Relaxed structures: Ag(111) on YOF(0001) (rhombohedral oxyfluoride structure)

The metal film is strained to fit the substrate, and the learned potential PET-MAD placed it. DFT then relaxed the substrate's upper half and the film's two nearest planes, with the rest of the film rigid.

The substrate's slab alone (16 F, 16 O and 16 Y atoms), relaxed in r2SCAN+rVV10:
48
Lattice="3.786 6.5575 0 -7.572 0 0 0 0 32.0922" pbc="T T F"
F -1.894 3.277 5.5
F 1.892 3.277 5.5
F -0.001 6.556 5.5
F 3.785 6.556 5.5
Y -5.679 1.092 6.562
Y -1.894 1.092 6.562
Y -3.787 4.37 6.562
Y -0.001 4.37 6.562
O -3.787 2.185 7.127
O -0.001 2.185 7.127
O -1.894 5.463 7.127
O 1.892 5.463 7.127
O -5.679 1.092 8.813
O -1.893 1.092 8.813
O -3.786 4.371 8.813
O 0 4.371 8.813
Y -3.786 2.185 9.375
Y 0 2.185 9.375
Y -1.893 5.464 9.375
Y 1.893 5.464 9.375
F -3.786 0 10.426
F 0 0 10.426
F -1.893 3.279 10.426
F 1.893 3.279 10.426
F -3.786 2.186 11.783
F 0 2.186 11.783
F -1.893 5.465 11.783
F 1.893 5.465 11.783
Y -1.893 3.278 12.832
Y 1.893 3.278 12.832
Y 0 6.557 12.832
Y 3.786 6.557 12.832
O -5.679 1.092 13.394
O -1.894 1.092 13.394
O -3.786 4.371 13.394
O 0 4.371 13.394
O -1.894 3.278 15.077
O 1.892 3.278 15.077
O -0.001 6.556 15.077
O 3.785 6.556 15.077
Y -5.68 1.092 15.642
Y -1.894 1.092 15.642
Y -3.787 4.371 15.642
Y -0.001 4.371 15.642
F -3.787 2.185 16.704
F -0.001 2.185 16.704
F -1.894 5.464 16.704
F 1.892 5.464 16.704

The strained film alone (28 Ag atoms), relaxed in r2SCAN+rVV10:
28
Lattice="3.786 6.5575 0 -7.572 0 0 0 0 32.0922" pbc="T T F"
Ag -6.123 0.386 18.884
Ag -3.419 1.323 18.884
Ag -0.715 2.259 18.884
Ag -5.583 3.196 18.884
Ag -2.878 4.133 18.884
Ag -0.174 5.07 18.884
Ag 2.53 6.007 18.884
Ag -0.18 0.703 21.245
Ag -5.048 1.639 21.245
Ag -2.344 2.576 21.245
Ag 0.36 3.513 21.245
Ag -4.507 4.45 21.245
Ag -1.803 5.387 21.245
Ag 0.901 6.323 21.245
Ag -4.517 0.101 23.588
Ag -1.813 1.038 23.588
Ag 0.892 1.974 23.588
Ag -3.976 2.911 23.588
Ag -1.272 3.848 23.588
Ag 1.432 4.785 23.588
Ag -3.435 5.721 23.588
Ag -6.139 0.413 25.941
Ag -3.435 1.35 25.941
Ag -0.731 2.287 25.941
Ag -5.599 3.223 25.941
Ag -2.894 4.16 25.941
Ag -0.19 5.097 25.941
Ag 2.514 6.034 25.941
